Relaxed crystal structures

K2AgIrCl6 (P-3m1), relaxed in r2SCAN+rVV10:
{"group": "P-3m1", "cell": {"a": 6.803, "c": 6.626}, "sites": [["K", "2d", "1/3", "2/3", 0.3235], ["Ag", "1a", 0, 0, 0], ["Ir", "1b", 0, 0, 0.5], ["Cl", "6i", 0.1629, 0.8371, 0.7077]]}

K2AgAuCl6 (P21/c), relaxed in r2SCAN+rVV10:
{"group": "P2_1/n", "cell": {"a": 6.883, "b": 7.065, "c": 10.863, "beta": 86.37}, "sites": [["K", "4e", 0.9809, 0.5626, 0.2405], ["Au", "2a", 0, 0, 0], ["Ag", "2d", 0, 0, 0.5], ["Cl", "4e", 0.2768, 0.1875, 0.9583], ["Cl", "4e", 0.187, 0.7258, 0.9635], ["Cl", "4e", 0.0692, 0.9987, 0.2778]]}

K2CuAuCl6 (P21/c), relaxed in r2SCAN+rVV10:
{"group": "P2_1/n", "cell": {"a": 6.86, "b": 6.888, "c": 10.454, "beta": 87.61}, "sites": [["K", "4e", 0.9883, 0.5429, 0.2464], ["Au", "2a", 0, 0, 0], ["Cu", "2d", 0, 0, 0.5], ["Cl", "4e", 0.2744, 0.2058, 0.9729], ["Cl", "4e", 0.2042, 0.7261, 0.9695], ["Cl", "4e", 0.0528, 1.0037, 0.2903]]}

K2CuAuCl6 (I4/mmm), relaxed in r2SCAN+rVV10:
{"group": "I4/mmm", "cell": {"a": 6.929, "c": 10.382}, "sites": [["K", "4d", 0, 0.5, 0.25], ["Au", "2a", 0, 0, 0], ["Cu", "2b", 0, 0, 0.5], ["Cl", "8h", 0.2407, 0.2407, 0], ["Cl", "4e", 0, 0, 0.2879]]}

K2AgCuCl6 (P21/c), relaxed in r2SCAN+rVV10:
{"group": "P2_1/n", "cell": {"a": 6.836, "b": 6.842, "c": 10.134, "beta": 88.9}, "sites": [["K", "4e", 0.9916, 0.5278, 0.2484], ["Cu", "2a", 0, 0, 0], ["Ag", "2d", 0, 0, 0.5], ["Cl", "4e", 0.2654, 0.199, 0.9821], ["Cl", "4e", 0.1985, 0.7339, 0.9822], ["Cl", "4e", 0.0357, 1.0031, 0.2595]]}

K2AgPdCl6 (Fm-3m), relaxed in r2SCAN+rVV10:
{"group": "Fm-3m", "cell": {"a": 9.941}, "sites": [["K", "8c", 0.25, 0.25, 0.25], ["Ag", "4a", 0, 0, 0], ["Pd", "4b", 0.5, 0.5, 0.5], ["Cl", "24e", 0.2575, 0, 0]]}

K2CuAuCl6 (P21), relaxed in r2SCAN+rVV10:
{"group": "P2_1", "cell": {"a": 4.183, "b": 13.697, "c": 8.682, "beta": 97.82}, "sites": [["K", "2a", 0.7728, 0.1708, 0.3264], ["K", "2a", 0.2123, 0.8302, 0.1894], ["Au", "2a", 0.259, 0.0539, 0.9089], ["Cu", "2a", 0.7394, 0.9487, 0.5834], ["Cl", "2a", 0.3063, 0.2136, 0.0222], ["Cl", "2a", 0.7148, 0.7983, 0.4787], ["Cl", "2a", 0.688, 0.9903, 0.0935], ["Cl", "2a", 0.3027, 0.0076, 0.428], ["Cl", "2a", 0.8212, 0.1013, 0.7042], ["Cl", "2a", 0.152, 0.8972, 0.7779]]}

K2CuAuCl6 (P21/c), relaxed in r2SCAN+rVV10:
{"group": "P2_1/c", "cell": {"a": 6.875, "b": 6.885, "c": 12.251, "beta": 121.61}, "sites": [["K", "4e", 0.2651, 0.0416, 0.7538], ["Cu", "2a", 0, 0, 0], ["Au", "2d", 0.5, 0, 0.5], ["Cl", "4e", 0.1564, 0.5033, 0.7098], ["Cl", "4e", 0.2545, 0.707, 0.0277], ["Cl", "4e", 0.3255, 0.2273, 0.0308]]}

K2CuScCl6 (P21), no spin, relaxed in r2SCAN+rVV10:
{"group": "P2_1", "cell": {"a": 7.036, "b": 7.775, "c": 9.032, "beta": 90.04}, "sites": [["K", "2a", 0.7321, 0.543, 0.9973], ["K", "2a", 0.7641, 0.3929, 0.5137], ["Sc", "2a", 0.7555, -0.0258, 0.7486], ["Cu", "2a", 0.2332, 0.5687, 0.7575], ["Cl", "2a", 0.0425, 0.1386, 0.7058], ["Cl", "2a", 0.9334, 0.6935, 0.7074], ["Cl", "2a", 0.4614, 0.7876, 0.7894], ["Cl", "2a", 0.5727, 0.2337, 0.7977], ["Cl", "2a", 0.1723, 0.4404, 0.9795], ["Cl", "2a", 0.3234, 0.4785, 0.523]]}

K2CuAuCl6 (C2/m), relaxed in r2SCAN+rVV10:
{"group": "C2/m", "cell": {"a": 10.962, "b": 6.614, "c": 7.179, "beta": 94.31}, "sites": [["K", "4i", 0.3451, 0, 0.251], ["Cu", "2a", 0, 0, 0], ["Au", "2c", 0, 0, 0.5], ["Cl", "4i", 0.1734, 0, 0.8834], ["Cl", "8j", 0.8951, 0.2484, 0.6515]]}
